Relaxed surfaces of Mg7NiO8 (P4/mmm)

Miller indices refer to the conventional cell with roughly a = 4.2 Å, c = 8.5 Å. A slab's termination, or an adsorbate's site, needn't be the most stable one. Unless it was free, the lattice is the bulk crystal's, which may come from another functional.

A (001) slab (14 Mg, 2 Ni and 16 O atoms), relaxed in r2SCAN with the first 16 atoms held:
32
Lattice="5.9366 0 0 0 5.9366 0 0 0 20.6132" pbc="T T F"
O 0 0 5.9
O 2.968 0 5.885
O 0 2.968 5.885
O 2.968 2.968 5.9
Mg 1.484 1.484 5.951
Mg 4.452 1.484 5.951
Mg 1.484 4.452 5.951
Mg 4.452 4.452 5.951
Mg 0 0 8.008
Ni 2.968 0 8.008
O 1.484 1.484 8.008
O 4.452 1.484 8.008
Ni 0 2.968 8.008
Mg 2.968 2.968 8.008
O 1.484 4.452 8.008
O 4.452 4.452 8.008
O 0 0 10.095
O 2.968 0 10.105
Mg 1.484 1.484 10.095
Mg 4.452 1.484 10.095
O 0 2.968 10.105
O 2.968 2.968 10.095
Mg 1.484 4.452 10.095
Mg 4.452 4.452 10.095
Mg 0 0 12.178
Mg 2.968 0 12.19
O 1.484 1.484 12.225
O 4.452 1.484 12.225
Mg 0 2.968 12.19
Mg 2.968 2.968 12.178
O 1.484 4.452 12.225
O 4.452 4.452 12.225

A (001) slab with OH added as an adsorbate (1 H, 14 Mg, 2 Ni and 17 O atoms, net moment 1 μB), relaxed in r2SCAN with the first 16 atoms held:
34
Lattice="5.9366 0 0 0 5.9366 0 0 0 20.6132" pbc="T T F"
Mg 0 0 5.934
Mg 2.968 0 5.923
O 1.484 1.484 5.889
O 4.452 1.484 5.889
Mg 0 2.968 5.923
Mg 2.968 2.968 5.934
O 1.484 4.452 5.889
O 4.452 4.452 5.889
O 0 0 8.015
O 2.968 0 8.007
Mg 1.484 1.484 8.022
Mg 4.452 1.484 8.022
O 0 2.968 8.007
O 2.968 2.968 8.015
Mg 1.484 4.452 8.022
Mg 4.452 4.452 8.022
Ni 2.958 0.001 10.036
O 1.513 1.477 10.055
O 4.429 1.463 10.079
Ni 5.9 2.969 10.127
O 1.506 4.454 10.055
O 4.424 4.478 10.078
Mg 5.911 5.936 10.117
Mg 3.009 2.969 10.151
O 2.939 0.001 11.856
O 0.097 0 12.111
Mg 1.463 1.504 12.116
Mg 1.464 4.434 12.114
O 2.944 2.969 12.243
O 5.917 2.969 12.184
Mg 4.46 1.406 12.413
Mg 4.46 4.527 12.418
O 4.212 5.936 13.966
H 3.585 5.936 14.691

A (001) slab with OH added as an adsorbate (1 H, 14 Mg, 2 Ni and 17 O atoms, net moment 0.3 μB), relaxed in r2SCAN with the first 16 atoms held:
34
Lattice="5.9366 0 0 0 5.9366 0 0 0 20.6132" pbc="T T F"
O 0 0 5.9
O 2.968 0 5.885
O 0 2.968 5.885
O 2.968 2.968 5.9
Mg 1.484 1.484 5.951
Mg 4.452 1.484 5.951
Mg 1.484 4.452 5.951
Mg 4.452 4.452 5.951
Mg 0 0 8.008
Ni 2.968 0 8.008
O 1.484 1.484 8.008
O 4.452 1.484 8.008
Ni 0 2.968 8.008
Mg 2.968 2.968 8.008
O 1.484 4.452 8.008
O 4.452 4.452 8.008
O 0 2.969 9.904
Mg 1.481 1.488 10.133
Mg 4.455 1.487 10.131
O 2.967 2.97 10.068
Mg 1.48 4.449 10.138
Mg 4.456 4.45 10.132
O 0.002 5.936 10.068
O 2.966 5.935 10.05
Mg 2.971 0.003 12.212
Mg 5.934 0.005 12.201
O 1.491 1.481 12.184
O 4.446 1.478 12.166
Mg 2.975 2.967 12.2
O 1.489 4.457 12.194
O 4.448 4.46 12.179
Mg 5.931 2.965 12.654
O 5.744 2.835 14.576
H 0.342 3.235 15.265

A (001) slab with OH added as an adsorbate (1 H, 14 Mg, 2 Ni and 17 O atoms, net moment 0.7 μB), relaxed in r2SCAN with the first 16 atoms held:
34
Lattice="5.9366 0 0 0 5.9366 0 0 0 20.6132" pbc="T T F"
O 0 0 5.9
O 2.968 0 5.885
O 0 2.968 5.885
O 2.968 2.968 5.9
Mg 1.484 1.484 5.951
Mg 4.452 1.484 5.951
Mg 1.484 4.452 5.951
Mg 4.452 4.452 5.951
Mg 0 0 8.008
Ni 2.968 0 8.008
O 1.484 1.484 8.008
O 4.452 1.484 8.008
Ni 0 2.968 8.008
Mg 2.968 2.968 8.008
O 1.484 4.452 8.008
O 4.452 4.452 8.008
O 2.969 0 9.861
O 5.919 2.969 10.04
O 5.929 5.935 10.041
Mg 1.467 1.475 10.122
O 2.993 2.97 10.056
Mg 1.466 4.462 10.124
Mg 4.466 1.458 10.177
Mg 4.467 4.478 10.181
O 1.5 1.527 12.093
O 1.497 4.394 12.107
Mg 0.01 2.96 12.212
Mg 2.969 2.962 12.161
O 4.443 1.474 12.266
O 4.443 4.461 12.275
Mg 0.082 0.005 12.526
Mg 2.841 0.01 12.714
O 1.408 0.059 14.204
H 1.36 5.418 14.968
